Relaxed structures: Fm-3m ThGe(100) on I4/m Nb5Te4(110)

8 cells of ThGe(100) on 5 of Nb5Te4(110), with [01-3] along [1-13]; the film is strained by −4.1% and −4.9% in the plane and +0.4% along its normal. The learned potential PET-MAD placed the film on the substrate, for up to three pairs of terminations. DFT then relaxed up to 6 Å on each side of the interface, with the rest of the substrate held and the rest of the film rigid, and the same atoms of each slab alone.

The interface (32 Ge, 50 Nb, 40 Te and 32 Th atoms), relaxed in r2SCAN+rVV10:
154
Lattice="5.527 7.309 0 -12.8962 7.309 0 0 0 38.4" pbc="T T F"
Te -1.842 1.659 7.074
Te -11.054 8.968 7.074
Te -7.369 8.968 7.074
Te -3.685 8.968 7.074
Te 0 8.968 7.074
Te -7.37 4.812 7.836
Te -3.686 4.812 7.836
Te -0.001 4.812 7.836
Nb -9.214 6.927 7.772
Nb -5.529 6.927 7.772
Nb -1.844 6.927 7.772
Nb 1.84 6.927 7.772
Te -9.213 12.121 7.836
Te -5.528 12.121 7.836
Nb -7.371 14.236 7.772
Nb -3.685 2.356 9.194
Nb -0.001 2.356 9.194
Nb -9.212 9.665 9.194
Nb -5.527 9.665 9.194
Nb -1.843 9.665 9.194
Nb -11.054 7.412 9.715
Nb -7.369 7.412 9.715
Nb -3.685 7.412 9.715
Nb 0 7.412 9.715
Nb 3.685 7.412 9.715
Nb -5.526 5.101 10.05
Nb -1.841 5.101 10.05
Nb 1.843 5.101 10.05
Nb -7.368 12.41 10.05
Nb -3.683 12.41 10.05
Te -1.842 2.594 11.352
Te 1.842 2.594 11.352
Te -7.369 9.903 11.352
Te -3.685 9.903 11.352
Te 0 9.903 11.352
Nb 0 0.502 11.857
Nb -9.212 7.811 11.857
Nb -5.527 7.811 11.857
Nb -1.842 7.811 11.857
Nb 1.842 7.811 11.857
Te -7.369 5.667 12.138
Te -3.685 5.667 12.138
Te 0 5.667 12.138
Te 3.685 5.667 12.138
Te -5.527 12.976 12.138
Te 0 1.642 14.388
Te -9.212 8.95 14.388
Te -5.527 8.95 14.388
Te -1.842 8.95 14.388
Te 1.842 8.95 14.388
Nb -11.054 6.807 14.669
Nb -7.369 6.807 14.669
Nb -3.685 6.807 14.669
Nb 0 6.807 14.669
Nb 3.685 6.807 14.669
Te -3.663 12.018 15.133
Te 1.83 4.742 15.164
Te -5.53 4.747 15.281
Te -7.391 12.027 15.285
Te -1.82 4.753 15.37
Nb 1.689 2.255 16.423
Nb -1.718 2.177 16.53
Nb -7.284 9.463 16.453
Nb -3.724 9.528 16.452
Nb -0.014 9.514 16.502
Nb -9.318 7.232 16.843
Nb -5.511 7.264 16.9
Nb -1.846 7.292 16.937
Nb 1.838 7.357 16.875
Nb -7.298 14.529 16.871
Nb -5.404 12.14 17.294
Nb -7.473 5.078 17.368
Nb -3.735 5.052 17.431
Nb 0.195 5.121 17.403
Nb 3.505 5.16 17.361
Te -9.287 9.903 18.368
Te -1.918 9.896 18.633
Te -3.623 2.458 18.683
Te -5.55 9.626 18.747
Te 0.138 2.665 18.761
Nb -7.722 7.745 18.982
Nb 4.038 7.749 19.029
Nb -11.063 7.714 19.162
Nb -3.539 7.683 19.219
Nb -0.166 7.863 19.19
Te -7.293 12.702 19.251
Te -1.779 5.545 19.37
Te -5.69 5.806 19.45
Te -9.306 5.473 19.451
Te 1.899 5.983 19.554
Ge -9.216 9.017 21.177
Ge -7.401 14.51 21.587
Ge -0.037 9.014 21.869
Ge -3.68 7.307 22.032
Th -2.767 10.038 22.037
Th 0.923 2.562 22.113
Ge -1.824 3.483 22.144
Th -4.568 4.486 22.136
Th 2.693 8.077 22.106
Th -6.412 8.233 22.051
Ge -5.531 10.996 22.216
Th -8.312 11.722 22.212
Ge -7.327 5.445 22.269
Th -0.963 6.281 22.291
Th -10.076 6.407 22.329
Ge 1.804 5.263 22.366
Ge 0.923 2.651 25.142
Ge -4.603 4.498 25.146
Th -3.698 7.254 25.12
Ge -6.477 8.161 25.128
Th -0.011 9.068 25.108
Ge -2.768 9.981 25.13
Th -1.839 3.578 25.188
Th -7.371 5.417 25.218
Ge 2.757 8.148 25.158
Th -9.221 9.069 25.247
Th -5.535 10.891 25.202
Ge -8.298 11.803 25.18
Th -7.382 14.548 25.173
Th 1.835 5.412 25.268
Ge -10.153 6.339 25.262
Ge -0.935 6.337 25.257
Th 0.913 2.669 28.221
Th -4.614 4.496 28.221
Th -10.141 6.323 28.221
Th -0.93 6.323 28.221
Th -6.457 8.15 28.221
Th 2.755 8.15 28.221
Th -2.772 9.978 28.221
Th -8.299 11.805 28.221
Ge -1.852 3.585 28.25
Ge -7.379 5.412 28.25
Ge 1.833 5.412 28.25
Ge -3.694 7.24 28.25
Ge -9.221 9.067 28.25
Ge -0.009 9.067 28.25
Ge -5.536 10.894 28.25
Ge -7.379 14.549 28.25
Th -1.848 3.583 31.201
Th -7.375 5.41 31.201
Th 1.837 5.41 31.201
Th -3.69 7.237 31.201
Th -9.217 9.065 31.201
Th -0.005 9.065 31.201
Th -5.532 10.892 31.201
Th -7.375 14.546 31.201
Ge 0.917 2.669 31.459
Ge -4.61 4.496 31.459
Ge -10.137 6.323 31.459
Ge -0.925 6.323 31.459
Ge -6.452 8.151 31.459
Ge 2.76 8.151 31.459
Ge -2.767 9.978 31.459
Ge -8.294 11.805 31.459

The strained slab of Fm-3m ThGe(100) alone (32 Ge and 32 Th atoms), relaxed in r2SCAN+rVV10:
64
Lattice="5.527 7.309 0 -12.8962 7.309 0 0 0 23.04" pbc="T T F"
Ge -1.895 3.554 6.826
Ge -7.422 5.381 6.826
Ge 1.789 5.381 6.826
Ge -3.738 7.208 6.826
Ge -9.264 9.036 6.826
Ge -0.053 9.036 6.826
Ge -5.58 10.863 6.826
Ge -7.422 14.518 6.826
Th 0.868 2.64 7.014
Th -4.659 4.467 7.014
Th -10.186 6.295 7.014
Th -0.974 6.295 7.014
Th -6.501 8.122 7.014
Th 2.71 8.122 7.014
Th -2.816 9.949 7.014
Th -8.344 11.776 7.014
Ge 0.867 2.64 9.979
Th -1.896 3.553 9.977
Ge -4.66 4.467 9.979
Th -7.423 5.381 9.977
Th 1.788 5.381 9.977
Ge -10.187 6.294 9.979
Ge -0.975 6.294 9.979
Th -3.739 7.208 9.977
Ge -6.502 8.122 9.979
Ge 2.709 8.122 9.979
Th -9.265 9.035 9.977
Th -0.054 9.035 9.977
Ge -2.817 9.949 9.979
Th -5.581 10.862 9.977
Ge -8.344 11.776 9.979
Th -7.423 14.517 9.977
Th 0.868 2.637 13.016
Ge -1.897 3.554 13.045
Th -4.659 4.465 13.016
Ge -7.424 5.381 13.045
Ge 1.788 5.381 13.045
Th -10.186 6.292 13.016
Th -0.975 6.292 13.016
Ge -3.739 7.208 13.045
Th -6.502 8.119 13.016
Th 2.71 8.119 13.016
Ge -9.266 9.036 13.045
Ge -0.054 9.036 13.045
Th -2.817 9.946 13.016
Ge -5.582 10.863 13.045
Th -8.344 11.774 13.016
Ge -7.424 14.517 13.045
Th -1.893 3.551 15.996
Th -7.42 5.379 15.996
Th 1.792 5.379 15.996
Th -3.735 7.206 15.996
Th -9.262 9.033 15.996
Th -0.05 9.033 15.996
Th -5.577 10.86 15.996
Th -7.42 14.515 15.996
Ge 0.872 2.638 16.254
Ge -4.655 4.465 16.254
Ge -10.182 6.292 16.254
Ge -0.97 6.292 16.254
Ge -6.497 8.119 16.254
Ge 2.714 8.119 16.254
Ge -2.813 9.947 16.254
Ge -8.34 11.774 16.254
